Relaxed structures from a DFT study of an adlayer of NH2 on Mo(111)

They can include metastable forms and reference structures, such as a clean host or a free molecule. Learned potentials proposed many of the starting structures, and made any amorphous part.

A slab (H14Mo84N7), relaxed in rev-vdW-DF2 with the first 42 atoms held:
105
Lattice="11.7814 0 0 -5.8907 10.203 0 0 0 25" pbc="T T F"
Mo 9.257 0.486 6
Mo 1.683 1.943 6
Mo 5.891 3.401 6
Mo -1.683 4.859 6
Mo 2.525 6.316 6
Mo 6.732 7.774 6
Mo -0.841 9.231 6
Mo 6.732 0.972 6.909
Mo -0.841 2.429 6.909
Mo 3.366 3.887 6.909
Mo 7.574 5.344 6.909
Mo 0 6.802 6.909
Mo 4.208 8.26 6.909
Mo -3.366 9.717 6.909
Mo 0 0 7.818
Mo 4.208 1.458 7.818
Mo 8.415 2.915 7.818
Mo 0.842 4.373 7.818
Mo 5.049 5.83 7.818
Mo -2.525 7.288 7.818
Mo 1.683 8.745 7.818
Mo 9.257 0.486 8.727
Mo 1.683 1.943 8.727
Mo 5.891 3.401 8.727
Mo -1.683 4.859 8.727
Mo 2.525 6.316 8.727
Mo 6.732 7.774 8.727
Mo -0.841 9.231 8.727
Mo 6.732 0.972 9.636
Mo -0.841 2.429 9.636
Mo 3.366 3.887 9.636
Mo 7.574 5.344 9.636
Mo 0 6.802 9.636
Mo 4.208 8.26 9.636
Mo -3.366 9.717 9.636
Mo 0 0 10.545
Mo 4.208 1.458 10.545
Mo 8.415 2.915 10.545
Mo 0.842 4.373 10.545
Mo 5.049 5.83 10.545
Mo -2.525 7.288 10.545
Mo 1.683 8.745 10.545
Mo 9.254 0.479 11.468
Mo 1.688 1.941 11.459
Mo 5.896 3.398 11.469
Mo -1.684 4.86 11.462
Mo 2.522 6.314 11.466
Mo 6.732 7.773 11.47
Mo -0.841 9.232 11.475
Mo 6.749 0.965 12.364
Mo -0.825 2.417 12.35
Mo 3.377 3.889 12.359
Mo 7.587 5.331 12.352
Mo -0.018 6.788 12.368
Mo 4.193 8.246 12.355
Mo -3.367 9.733 12.358
Mo 4.22 1.463 13.326
Mo 8.423 2.898 13.318
Mo 0.837 4.37 13.317
Mo 5.051 5.824 13.319
Mo -2.539 7.297 13.322
Mo 1.662 8.735 13.332
Mo 5.883 10.193 13.317
Mo 9.247 0.501 14.213
Mo 1.673 1.954 14.185
Mo 5.874 3.393 14.213
Mo -1.695 4.841 14.198
Mo 2.501 6.302 14.193
Mo 6.722 7.775 14.184
Mo -0.842 9.233 14.21
Mo 6.737 0.971 15.119
Mo -0.813 2.415 15.088
Mo 3.366 3.907 15.099
Mo 7.578 5.323 15.079
Mo -0.065 6.779 15.105
Mo 4.177 8.239 15.078
Mo -3.376 9.752 15.087
Mo 4.207 1.473 15.818
Mo 8.465 2.911 15.814
Mo 0.861 4.347 15.816
Mo 5.069 5.829 15.812
Mo -2.539 7.284 15.813
Mo 1.675 8.697 15.815
Mo 5.879 10.183 15.806
N -1.598 2.889 17.125
N 2.463 3.568 17.101
N 6.739 5.579 17.144
N 0.862 7.146 17.101
N -3.065 8.891 17.144
N 4.664 8.999 17.134
N 5.858 1.097 17.167
H 2.211 2.621 17.415
H -1.407 3.816 17.524
H 1.61 6.534 17.451
H 3.912 9.506 17.618
H 5.862 0.233 17.72
H 7.071 6.374 17.701
H -3.902 8.835 17.736
H -2.328 9.322 17.713
H 6.18 1.851 17.784
H 6.763 4.754 17.753
H 5.06 8.329 17.803
H 10.308 2.191 17.865
H 2.852 4.079 17.9
H 0.218 7.331 17.877

A slab (H18Mo84N9), relaxed in rev-vdW-DF2 with the first 42 atoms held:
111
Lattice="11.7814 0 0 -5.8907 10.203 0 0 0 25" pbc="T T F"
Mo 9.257 0.486 6
Mo 1.683 1.943 6
Mo 5.891 3.401 6
Mo -1.683 4.859 6
Mo 2.525 6.316 6
Mo 6.732 7.774 6
Mo -0.841 9.231 6
Mo 6.732 0.972 6.909
Mo -0.841 2.429 6.909
Mo 3.366 3.887 6.909
Mo 7.574 5.344 6.909
Mo 0 6.802 6.909
Mo 4.208 8.26 6.909
Mo -3.366 9.717 6.909
Mo 0 0 7.818
Mo 4.208 1.458 7.818
Mo 8.415 2.915 7.818
Mo 0.842 4.373 7.818
Mo 5.049 5.83 7.818
Mo -2.525 7.288 7.818
Mo 1.683 8.745 7.818
Mo 9.257 0.486 8.727
Mo 1.683 1.943 8.727
Mo 5.891 3.401 8.727
Mo -1.683 4.859 8.727
Mo 2.525 6.316 8.727
Mo 6.732 7.774 8.727
Mo -0.841 9.231 8.727
Mo 6.732 0.972 9.636
Mo -0.841 2.429 9.636
Mo 3.366 3.887 9.636
Mo 7.574 5.344 9.636
Mo 0 6.802 9.636
Mo 4.208 8.26 9.636
Mo -3.366 9.717 9.636
Mo 0 0 10.545
Mo 4.208 1.458 10.545
Mo 8.415 2.915 10.545
Mo 0.842 4.373 10.545
Mo 5.049 5.83 10.545
Mo -2.525 7.288 10.545
Mo 1.683 8.745 10.545
Mo 9.252 0.482 11.47
Mo 1.673 1.947 11.465
Mo 5.897 3.396 11.455
Mo -1.682 4.859 11.467
Mo 2.516 6.314 11.467
Mo 6.736 7.778 11.46
Mo -0.838 9.221 11.461
Mo 6.719 0.956 12.345
Mo 3.384 3.88 12.349
Mo 7.569 5.344 12.347
Mo 4.219 8.247 12.348
Mo -3.366 9.711 12.346
Mo -0.859 2.435 12.358
Mo 0.009 6.793 12.364
Mo 11.771 0.001 13.315
Mo 4.199 1.452 13.257
Mo 8.384 2.913 13.309
Mo 0.849 4.366 13.33
Mo 5.044 5.818 13.258
Mo -2.531 7.291 13.324
Mo 1.683 8.726 13.328
Mo 9.248 0.471 14.164
Mo 1.688 1.921 14.176
Mo 5.866 3.39 14.217
Mo -1.699 4.873 14.178
Mo 2.536 6.314 14.212
Mo 6.688 7.72 14.183
Mo -0.877 9.259 14.185
Mo 6.722 0.95 15.09
Mo -0.913 2.436 15.077
Mo 3.385 3.865 15.11
Mo 7.558 5.338 15.09
Mo -0.007 6.79 15.1
Mo 4.222 8.244 15.1
Mo -3.388 9.716 15.089
Mo 0.028 0.003 15.828
Mo 8.384 2.923 15.84
Mo 0.83 4.343 15.81
Mo -2.513 7.297 15.81
Mo 1.694 8.754 15.816
Mo 4.19 1.45 15.902
Mo 5.051 5.793 15.902
N 7.468 1.43 17.12
N -0.27 1.776 17.091
N 2.486 4.128 17.135
N 8.193 4.698 17.102
N -0.75 7.379 17.108
N 3.414 8.58 17.125
N -4.237 9.422 17.096
H -4.463 8.484 17.447
H 0.607 2.087 17.526
H -2.682 4.972 17.497
H -0.584 8.333 17.453
H 8.113 0.794 17.6
H 2.781 4.968 17.644
H 3.722 9.412 17.641
H 3.564 7.764 17.731
H 6.697 1.642 17.764
H -0.992 1.809 17.819
H 2.577 3.315 17.753
H 7.465 4.807 17.817
N 4.204 1.414 17.923
N 5.138 5.91 17.922
H -0.595 6.729 17.887
H -3.838 9.983 17.855
H 4.284 0.563 18.485
H 4.347 2.221 18.537
H 5.639 6.625 18.456
H 4.904 5.138 18.552

A slab (H18Mo84N9), relaxed in rev-vdW-DF2 with the first 42 atoms held:
111
Lattice="11.7814 0 0 -5.8907 10.203 0 0 0 25" pbc="T T F"
Mo 9.257 0.486 6
Mo 1.683 1.943 6
Mo 5.891 3.401 6
Mo -1.683 4.859 6
Mo 2.525 6.316 6
Mo 6.732 7.774 6
Mo -0.841 9.231 6
Mo 6.732 0.972 6.909
Mo -0.841 2.429 6.909
Mo 3.366 3.887 6.909
Mo 7.574 5.344 6.909
Mo 0 6.802 6.909
Mo 4.208 8.26 6.909
Mo -3.366 9.717 6.909
Mo 0 0 7.818
Mo 4.208 1.458 7.818
Mo 8.415 2.915 7.818
Mo 0.842 4.373 7.818
Mo 5.049 5.83 7.818
Mo -2.525 7.288 7.818
Mo 1.683 8.745 7.818
Mo 9.257 0.486 8.727
Mo 1.683 1.943 8.727
Mo 5.891 3.401 8.727
Mo -1.683 4.859 8.727
Mo 2.525 6.316 8.727
Mo 6.732 7.774 8.727
Mo -0.841 9.231 8.727
Mo 6.732 0.972 9.636
Mo -0.841 2.429 9.636
Mo 3.366 3.887 9.636
Mo 7.574 5.344 9.636
Mo 0 6.802 9.636
Mo 4.208 8.26 9.636
Mo -3.366 9.717 9.636
Mo 0 0 10.545
Mo 4.208 1.458 10.545
Mo 8.415 2.915 10.545
Mo 0.842 4.373 10.545
Mo 5.049 5.83 10.545
Mo -2.525 7.288 10.545
Mo 1.683 8.745 10.545
Mo 9.253 0.481 11.462
Mo 1.688 1.935 11.461
Mo 5.886 3.401 11.47
Mo -1.694 4.854 11.453
Mo 2.525 6.321 11.467
Mo 6.723 7.775 11.465
Mo -0.838 9.231 11.47
Mo -0.845 2.425 12.341
Mo 3.355 3.875 12.348
Mo -0.011 6.785 12.343
Mo 6.744 0.97 12.36
Mo 7.554 5.354 12.358
Mo 4.204 8.265 12.36
Mo -3.361 9.71 12.357
Mo 4.208 1.447 13.326
Mo 8.406 2.929 13.308
Mo 0.83 4.367 13.255
Mo 5.027 5.832 13.318
Mo -2.531 7.276 13.281
Mo 1.669 8.731 13.332
Mo -5.888 10.201 13.322
Mo 9.241 0.466 14.171
Mo 1.651 1.983 14.17
Mo 5.882 3.381 14.184
Mo -1.687 4.862 14.186
Mo 2.52 6.29 14.195
Mo 6.741 7.778 14.201
Mo -0.867 9.206 14.177
Mo 6.76 0.986 15.088
Mo -0.852 2.432 15.068
Mo 3.339 3.874 15.093
Mo 7.523 5.352 15.1
Mo -0.011 6.746 15.096
Mo 4.194 8.266 15.106
Mo -3.356 9.698 15.086
Mo 0.022 0.043 15.802
Mo 4.198 1.431 15.807
Mo 8.467 2.918 15.834
Mo 5 5.818 15.843
Mo 1.637 8.748 15.815
Mo 0.791 4.386 15.912
Mo -2.571 7.281 15.908
N 1.823 0.196 17.054
N 5.825 0.707 17.088
N 10.088 2.068 17.068
N 4.136 4.251 17.11
N 8.207 4.675 17.1
N 0.739 7.303 17.115
N 4.736 7.546 17.139
H 9.808 1.135 17.395
H 1.943 1.161 17.387
H 4.855 3.643 17.518
H -2.671 4.979 17.486
H 5.627 7.863 17.542
H -0.236 9.965 17.453
H 1.395 6.656 17.567
H -0.059 7.469 17.743
H -1.255 2.595 17.832
H 3.406 4.417 17.814
H -3.889 9.742 17.823
H 6.219 1.261 17.856
N 0.827 4.108 17.911
H 7.514 4.706 17.856
H 4.03 7.57 17.882
N -2.389 7.764 17.87
H -2.092 8.647 18.293
H 1.043 3.25 18.423
H 0.453 4.795 18.573
H -2.739 7.152 18.613

A slab (H18Mo84N9), relaxed in rev-vdW-DF2 with the first 42 atoms held:
111
Lattice="11.7814 0 0 -5.8907 10.203 0 0 0 25" pbc="T T F"
Mo 9.257 0.486 6
Mo 1.683 1.943 6
Mo 5.891 3.401 6
Mo -1.683 4.859 6
Mo 2.525 6.316 6
Mo 6.732 7.774 6
Mo -0.841 9.231 6
Mo 6.732 0.972 6.909
Mo -0.841 2.429 6.909
Mo 3.366 3.887 6.909
Mo 7.574 5.344 6.909
Mo 0 6.802 6.909
Mo 4.208 8.26 6.909
Mo -3.366 9.717 6.909
Mo 0 0 7.818
Mo 4.208 1.458 7.818
Mo 8.415 2.915 7.818
Mo 0.842 4.373 7.818
Mo 5.049 5.83 7.818
Mo -2.525 7.288 7.818
Mo 1.683 8.745 7.818
Mo 9.257 0.486 8.727
Mo 1.683 1.943 8.727
Mo 5.891 3.401 8.727
Mo -1.683 4.859 8.727
Mo 2.525 6.316 8.727
Mo 6.732 7.774 8.727
Mo -0.841 9.231 8.727
Mo 6.732 0.972 9.636
Mo -0.841 2.429 9.636
Mo 3.366 3.887 9.636
Mo 7.574 5.344 9.636
Mo 0 6.802 9.636
Mo 4.208 8.26 9.636
Mo -3.366 9.717 9.636
Mo 0 0 10.545
Mo 4.208 1.458 10.545
Mo 8.415 2.915 10.545
Mo 0.842 4.373 10.545
Mo 5.049 5.83 10.545
Mo -2.525 7.288 10.545
Mo 1.683 8.745 10.545
Mo -0.842 9.213 11.448
Mo 9.261 0.485 11.47
Mo 1.661 1.941 11.46
Mo 5.895 3.417 11.454
Mo -1.692 4.853 11.478
Mo 2.533 6.316 11.474
Mo 6.731 7.768 11.482
Mo 6.737 0.965 12.319
Mo 3.368 3.885 12.339
Mo -3.364 9.707 12.343
Mo -0.863 2.432 12.369
Mo 7.566 5.338 12.391
Mo 0.003 6.777 12.368
Mo 4.212 8.268 12.369
Mo 4.192 1.451 13.221
Mo 8.391 2.935 13.34
Mo 0.844 4.356 13.321
Mo 5.064 5.837 13.349
Mo -2.546 7.268 13.332
Mo 1.688 8.735 13.318
Mo 5.888 10.2 13.338
Mo 5.859 3.36 14.113
Mo -0.851 9.288 14.11
Mo 9.266 0.478 14.187
Mo 1.684 1.938 14.171
Mo -1.716 4.845 14.228
Mo 2.535 6.347 14.194
Mo 6.718 7.742 14.232
Mo 6.677 0.949 15.027
Mo -0.894 2.429 15.099
Mo 3.371 3.836 15.068
Mo 0.02 6.767 15.062
Mo 4.208 8.277 15.135
Mo -3.337 9.751 15.074
Mo 7.576 5.366 15.32
Mo 0.02 0.014 15.826
Mo 8.275 2.827 15.834
Mo 0.867 4.317 15.842
Mo -2.379 7.393 15.807
Mo 1.58 8.774 15.794
Mo 4.181 1.435 15.9
Mo 5.059 5.756 15.853
H 5.934 3.476 16.919
N 7.599 1.037 17.027
N 6.563 4.292 16.959
N -0.214 7.859 16.98
N -0.011 2.721 17.092
N 2.645 4.309 17.104
N -4.242 9.624 17.118
N -3.17 6.015 17.192
N 4.453 7.396 17.16
H -0.667 8.769 17.153
H 8.465 0.561 17.309
H 0.734 2.128 17.48
H 2.855 5.215 17.534
H -4.322 8.692 17.54
H -2.513 5.323 17.567
H 3.581 7.314 17.698
H 2.073 0.051 17.808
H 6.962 1.128 17.826
H 2.759 3.579 17.815
H 5.135 7.847 17.778
N 4.281 1.466 17.918
H -0.661 2.931 17.857
H 6.829 4.482 17.933
H 7.973 6.295 17.945
H -0.076 7.377 17.876
H 4.329 0.629 18.506
H 4.48 2.278 18.509

A slab (H18Mo84N9), relaxed in rev-vdW-DF2 with the first 42 atoms held:
111
Lattice="11.7814 0 0 -5.8907 10.203 0 0 0 25" pbc="T T F"
Mo 9.257 0.486 6
Mo 1.683 1.943 6
Mo 5.891 3.401 6
Mo -1.683 4.859 6
Mo 2.525 6.316 6
Mo 6.732 7.774 6
Mo -0.841 9.231 6
Mo 6.732 0.972 6.909
Mo -0.841 2.429 6.909
Mo 3.366 3.887 6.909
Mo 7.574 5.344 6.909
Mo 0 6.802 6.909
Mo 4.208 8.26 6.909
Mo -3.366 9.717 6.909
Mo 0 0 7.818
Mo 4.208 1.458 7.818
Mo 8.415 2.915 7.818
Mo 0.842 4.373 7.818
Mo 5.049 5.83 7.818
Mo -2.525 7.288 7.818
Mo 1.683 8.745 7.818
Mo 9.257 0.486 8.727
Mo 1.683 1.943 8.727
Mo 5.891 3.401 8.727
Mo -1.683 4.859 8.727
Mo 2.525 6.316 8.727
Mo 6.732 7.774 8.727
Mo -0.841 9.231 8.727
Mo 6.732 0.972 9.636
Mo -0.841 2.429 9.636
Mo 3.366 3.887 9.636
Mo 7.574 5.344 9.636
Mo 0 6.802 9.636
Mo 4.208 8.26 9.636
Mo -3.366 9.717 9.636
Mo 0 0 10.545
Mo 4.208 1.458 10.545
Mo 8.415 2.915 10.545
Mo 0.842 4.373 10.545
Mo 5.049 5.83 10.545
Mo -2.525 7.288 10.545
Mo 1.683 8.745 10.545
Mo 9.254 0.482 11.468
Mo 1.672 1.941 11.466
Mo 5.895 3.397 11.455
Mo -1.686 4.859 11.468
Mo 2.516 6.313 11.463
Mo 6.738 7.778 11.463
Mo -0.839 9.22 11.462
Mo 6.717 0.954 12.345
Mo 3.378 3.88 12.347
Mo 7.567 5.345 12.349
Mo 4.218 8.247 12.341
Mo -0.86 2.422 12.355
Mo 0.013 6.789 12.364
Mo -3.361 9.711 12.352
Mo 4.201 1.456 13.259
Mo 8.381 2.911 13.308
Mo 0.842 4.356 13.32
Mo 5.047 5.819 13.261
Mo -2.529 7.29 13.327
Mo 1.677 8.725 13.324
Mo 5.886 10.199 13.324
Mo 9.232 0.477 14.161
Mo 1.687 1.927 14.184
Mo 5.863 3.388 14.217
Mo -1.689 4.867 14.171
Mo 2.542 6.32 14.203
Mo 6.692 7.735 14.187
Mo -0.87 9.253 14.191
Mo 6.719 0.948 15.096
Mo -0.919 2.431 15.076
Mo 3.373 3.886 15.11
Mo 7.554 5.343 15.089
Mo 0.01 6.775 15.101
Mo 4.215 8.248 15.083
Mo -3.369 9.726 15.094
Mo 8.377 2.921 15.839
Mo 0.839 4.306 15.84
Mo -2.508 7.279 15.807
Mo 1.714 8.743 15.815
Mo 5.893 10.171 15.804
Mo 4.179 1.433 15.903
Mo 5.045 5.789 15.905
N 7.43 1.461 17.127
N -0.113 2.783 17.095
N 2.553 4.248 17.135
N 8.208 4.702 17.098
N -0.75 7.337 17.111
N 3.47 8.692 17.106
N -4.27 9.492 17.099
H 0.581 2.161 17.533
H -2.671 5 17.486
H -0.577 8.287 17.465
H -4.443 8.556 17.485
H 8.066 0.837 17.634
H 2.784 5.141 17.582
H 3.721 9.581 17.558
H 6.652 1.694 17.753
H -0.792 3.036 17.821
H 2.625 3.495 17.826
H 7.482 4.814 17.815
H 3.685 7.928 17.759
H -3.85 10.083 17.825
N 4.177 1.413 17.924
N 5.212 6.021 17.909
H -0.594 6.68 17.883
H 5.801 6.692 18.407
H 4.274 0.573 18.499
H 4.314 2.233 18.521
H 4.862 5.332 18.58

A slab (H22Mo84N11), relaxed in rev-vdW-DF2 with the first 42 atoms held:
117
Lattice="11.7814 0 0 -5.8907 10.203 0 0 0 25" pbc="T T F"
Mo 9.257 0.486 6
Mo 1.683 1.943 6
Mo 5.891 3.401 6
Mo -1.683 4.859 6
Mo 2.525 6.316 6
Mo 6.732 7.774 6
Mo -0.841 9.231 6
Mo 6.732 0.972 6.909
Mo -0.841 2.429 6.909
Mo 3.366 3.887 6.909
Mo 7.574 5.344 6.909
Mo 0 6.802 6.909
Mo 4.208 8.26 6.909
Mo -3.366 9.717 6.909
Mo 0 0 7.818
Mo 4.208 1.458 7.818
Mo 8.415 2.915 7.818
Mo 0.842 4.373 7.818
Mo 5.049 5.83 7.818
Mo -2.525 7.288 7.818
Mo 1.683 8.745 7.818
Mo 9.257 0.486 8.727
Mo 1.683 1.943 8.727
Mo 5.891 3.401 8.727
Mo -1.683 4.859 8.727
Mo 2.525 6.316 8.727
Mo 6.732 7.774 8.727
Mo -0.841 9.231 8.727
Mo 6.732 0.972 9.636
Mo -0.841 2.429 9.636
Mo 3.366 3.887 9.636
Mo 7.574 5.344 9.636
Mo 0 6.802 9.636
Mo 4.208 8.26 9.636
Mo -3.366 9.717 9.636
Mo 0 0 10.545
Mo 4.208 1.458 10.545
Mo 8.415 2.915 10.545
Mo 0.842 4.373 10.545
Mo 5.049 5.83 10.545
Mo -2.525 7.288 10.545
Mo 1.683 8.745 10.545
Mo 9.257 0.489 11.466
Mo 1.672 1.944 11.472
Mo 5.891 3.405 11.464
Mo -1.68 4.847 11.451
Mo 2.522 6.305 11.46
Mo 6.721 7.779 11.456
Mo -0.833 9.236 11.455
Mo 7.573 5.327 12.334
Mo -0.009 6.791 12.325
Mo 4.201 8.272 12.339
Mo -3.352 9.714 12.34
Mo 6.734 0.983 12.358
Mo -0.846 2.432 12.385
Mo 3.385 3.867 12.352
Mo -2.535 7.289 13.236
Mo -0.006 0.019 13.311
Mo 4.21 1.452 13.269
Mo 8.42 2.913 13.297
Mo 0.832 4.33 13.333
Mo 5.054 5.82 13.304
Mo 1.664 8.749 13.293
Mo -1.734 4.877 14.123
Mo 2.53 6.282 14.116
Mo 9.228 0.523 14.204
Mo 1.687 1.94 14.233
Mo 5.888 3.354 14.229
Mo 6.749 7.748 14.158
Mo -0.857 9.237 14.194
Mo -0.026 6.787 15.021
Mo 4.163 8.255 15.043
Mo 6.734 0.949 15.137
Mo 3.381 3.894 15.107
Mo 7.557 5.365 15.099
Mo -3.35 9.681 15.09
Mo -0.852 2.421 15.311
Mo 0.812 4.437 15.842
Mo 5.046 5.867 15.837
Mo 1.644 8.667 15.81
Mo 5.924 10.108 15.815
Mo 4.2 1.448 15.89
Mo 8.43 2.973 15.912
Mo -2.517 7.285 15.877
N -1.046 3.889 16.962
H -1.587 4.765 16.961
N 0.806 7.043 17.043
N 6.974 0.028 17.121
N 2.55 4.187 17.125
N 6.718 5.577 17.122
N 4.432 7.529 17.108
N -4.185 9.829 17.12
N 10.992 1.228 17.199
H 1.499 6.408 17.453
H 10.051 1.076 17.574
H 6.862 4.7 17.641
H 1.969 0.445 17.679
H 7.68 0.525 17.674
H 2.672 3.327 17.675
H 2.92 4.96 17.691
H 7.046 6.359 17.697
H 0.07 7.199 17.743
H 3.579 7.484 17.677
H 5.157 7.947 17.706
H -4.051 8.985 17.686
H 0.223 10.175 17.675
H -0.195 1.598 17.95
N 4.157 1.573 17.92
N 7.953 2.775 17.882
H -1.004 3.51 17.916
N -2.386 7.313 17.903
H 7.083 2.426 18.29
H 4.627 2.318 18.442
H -1.99 8.095 18.433
H -2.477 6.51 18.532
H 3.908 0.826 18.574
H 8.55 3.144 18.629

A slab (H22Mo84N11), relaxed in rev-vdW-DF2 with the first 42 atoms held:
117
Lattice="11.7814 0 0 -5.8907 10.203 0 0 0 25" pbc="T T F"
Mo 9.257 0.486 6
Mo 1.683 1.943 6
Mo 5.891 3.401 6
Mo -1.683 4.859 6
Mo 2.525 6.316 6
Mo 6.732 7.774 6
Mo -0.841 9.231 6
Mo 6.732 0.972 6.909
Mo -0.841 2.429 6.909
Mo 3.366 3.887 6.909
Mo 7.574 5.344 6.909
Mo 0 6.802 6.909
Mo 4.208 8.26 6.909
Mo -3.366 9.717 6.909
Mo 0 0 7.818
Mo 4.208 1.458 7.818
Mo 8.415 2.915 7.818
Mo 0.842 4.373 7.818
Mo 5.049 5.83 7.818
Mo -2.525 7.288 7.818
Mo 1.683 8.745 7.818
Mo 9.257 0.486 8.727
Mo 1.683 1.943 8.727
Mo 5.891 3.401 8.727
Mo -1.683 4.859 8.727
Mo 2.525 6.316 8.727
Mo 6.732 7.774 8.727
Mo -0.841 9.231 8.727
Mo 6.732 0.972 9.636
Mo -0.841 2.429 9.636
Mo 3.366 3.887 9.636
Mo 7.574 5.344 9.636
Mo 0 6.802 9.636
Mo 4.208 8.26 9.636
Mo -3.366 9.717 9.636
Mo 0 0 10.545
Mo 4.208 1.458 10.545
Mo 8.415 2.915 10.545
Mo 0.842 4.373 10.545
Mo 5.049 5.83 10.545
Mo -2.525 7.288 10.545
Mo 1.683 8.745 10.545
Mo 5.883 3.389 11.448
Mo 9.265 0.474 11.465
Mo 1.678 1.928 11.469
Mo -1.688 4.868 11.458
Mo 2.514 6.321 11.464
Mo 6.729 7.78 11.46
Mo -0.852 9.223 11.475
Mo 6.738 0.958 12.341
Mo -0.848 2.432 12.344
Mo 3.349 3.886 12.342
Mo 7.573 5.337 12.329
Mo -0.011 6.796 12.358
Mo 4.202 8.252 12.357
Mo -3.375 9.702 12.384
Mo 4.194 1.438 13.308
Mo 8.424 2.914 13.26
Mo 0.82 4.371 13.267
Mo 5.033 5.816 13.27
Mo -2.545 7.296 13.333
Mo 1.68 8.73 13.325
Mo -5.885 10.196 13.347
Mo 5.933 3.408 14.128
Mo 6.695 7.729 14.118
Mo 9.253 0.522 14.174
Mo 1.65 1.938 14.185
Mo -1.655 4.844 14.188
Mo 2.5 6.297 14.214
Mo -0.892 9.226 14.197
Mo 3.331 3.88 15.033
Mo 7.529 5.306 15.049
Mo 6.766 0.971 15.062
Mo -0.852 2.43 15.117
Mo -0.029 6.799 15.11
Mo 4.191 8.209 15.08
Mo -3.368 9.774 15.298
Mo 4.306 1.58 15.827
Mo -2.652 7.261 15.82
Mo 1.691 8.751 15.834
Mo 5.835 10.122 15.84
Mo 8.408 2.986 15.892
Mo 0.843 4.349 15.898
Mo 4.992 5.711 15.918
H 6.813 7.819 16.834
N -4.314 8.615 16.902
N 4.31 3.602 16.967
N 8.454 5.552 17.036
N 5.948 0.84 17.076
N -0.378 1.642 17.122
N 0.359 7.586 17.113
N 3.516 8.844 17.072
N 2.982 0.652 17.172
H 5.305 3.56 17.226
H -2.504 5.033 17.363
H 3.66 9.784 17.46
H -0.151 10.156 17.542
H 2.223 1.212 17.566
H 0.429 2.059 17.601
H -0.41 8.077 17.584
H 6.415 1.464 17.743
H 10.576 1.787 17.717
H 0.697 6.847 17.741
H 3.726 3.655 17.811
H 7.773 5.664 17.797
H 3.693 8.143 17.8
H 3.368 0.07 17.924
N 8.41 2.487 17.866
N 1.292 4.577 17.852
N 5.228 6.251 17.869
H -4.128 8.85 17.885
H 2.079 5.107 18.236
H 8.379 1.558 18.294
H 5.536 7.129 18.294
H 8.399 3.188 18.612
H 0.688 4.268 18.62
H 5.034 5.585 18.622

A slab (H22Mo84N11), relaxed in rev-vdW-DF2 with the first 42 atoms held:
117
Lattice="11.7814 0 0 -5.8907 10.203 0 0 0 25" pbc="T T F"
Mo 9.257 0.486 6
Mo 1.683 1.943 6
Mo 5.891 3.401 6
Mo -1.683 4.859 6
Mo 2.525 6.316 6
Mo 6.732 7.774 6
Mo -0.841 9.231 6
Mo 6.732 0.972 6.909
Mo -0.841 2.429 6.909
Mo 3.366 3.887 6.909
Mo 7.574 5.344 6.909
Mo 0 6.802 6.909
Mo 4.208 8.26 6.909
Mo -3.366 9.717 6.909
Mo 0 0 7.818
Mo 4.208 1.458 7.818
Mo 8.415 2.915 7.818
Mo 0.842 4.373 7.818
Mo 5.049 5.83 7.818
Mo -2.525 7.288 7.818
Mo 1.683 8.745 7.818
Mo 9.257 0.486 8.727
Mo 1.683 1.943 8.727
Mo 5.891 3.401 8.727
Mo -1.683 4.859 8.727
Mo 2.525 6.316 8.727
Mo 6.732 7.774 8.727
Mo -0.841 9.231 8.727
Mo 6.732 0.972 9.636
Mo -0.841 2.429 9.636
Mo 3.366 3.887 9.636
Mo 7.574 5.344 9.636
Mo 0 6.802 9.636
Mo 4.208 8.26 9.636
Mo -3.366 9.717 9.636
Mo 0 0 10.545
Mo 4.208 1.458 10.545
Mo 8.415 2.915 10.545
Mo 0.842 4.373 10.545
Mo 5.049 5.83 10.545
Mo -2.525 7.288 10.545
Mo 1.683 8.745 10.545
Mo 5.899 3.382 11.447
Mo 2.502 6.315 11.447
Mo 6.737 7.788 11.448
Mo 9.254 0.489 11.474
Mo 1.681 1.932 11.478
Mo -1.685 4.851 11.479
Mo -0.842 9.237 11.483
Mo 3.368 3.863 12.321
Mo 7.583 5.35 12.324
Mo 4.197 8.255 12.326
Mo 6.736 0.98 12.389
Mo -0.837 2.421 12.367
Mo -0.019 6.798 12.364
Mo -3.362 9.711 12.382
Mo 5.048 5.827 13.207
Mo 4.211 1.438 13.335
Mo 8.41 2.911 13.339
Mo 0.823 4.351 13.322
Mo -2.546 7.303 13.301
Mo 1.666 8.758 13.318
Mo -5.873 10.2 13.329
Mo 5.887 3.464 14.098
Mo 2.557 6.263 14.098
Mo 6.725 7.757 14.119
Mo 9.24 0.501 14.186
Mo 1.643 1.907 14.223
Mo -1.708 4.857 14.222
Mo -0.869 9.231 14.222
Mo 3.38 3.916 15.029
Mo 4.194 8.183 15.021
Mo -0.868 2.428 15.139
Mo 7.494 5.36 15.088
Mo -0.027 6.774 15.064
Mo 6.768 0.963 15.286
Mo -3.341 9.753 15.311
Mo 4.28 1.621 15.818
Mo 0.897 4.428 15.813
Mo 1.736 8.55 15.793
Mo 5.847 10.072 15.819
Mo 8.379 2.938 15.891
Mo 5.034 5.847 15.899
Mo -2.558 7.317 15.901
H 5.922 3.285 16.932
H 6.815 7.856 16.91
N -4.462 8.758 16.931
N 6.141 2.283 16.951
N 1.076 6.688 16.974
N 4.276 9.135 17.033
N 2.536 3.643 17.059
N 7.941 4.652 17.118
N 3.436 0.293 17.217
N 10.109 2.538 17.175
H 1.998 6.274 17.162
N 0.991 9.955 17.162
H 3.554 9.793 17.34
H 2.266 2.721 17.416
H 8.697 5.188 17.561
H 0.083 9.752 17.59
H 10.175 1.687 17.742
H -1.94 9.727 17.662
H -1.387 3.323 17.77
H 3.038 4.156 17.792
H 7.195 4.548 17.812
H 4.535 8.52 17.812
H 7.471 0.189 17.88
H 2.735 0.625 17.89
H 6.232 1.953 17.919
N 4.802 5.981 17.899
H 0.6 6.864 17.866
N -2 7.11 17.854
H -4.221 8.984 17.906
H -1.236 6.59 18.291
H 4.019 6.42 18.39
H 5.503 5.718 18.598
H -2.618 7.452 18.598
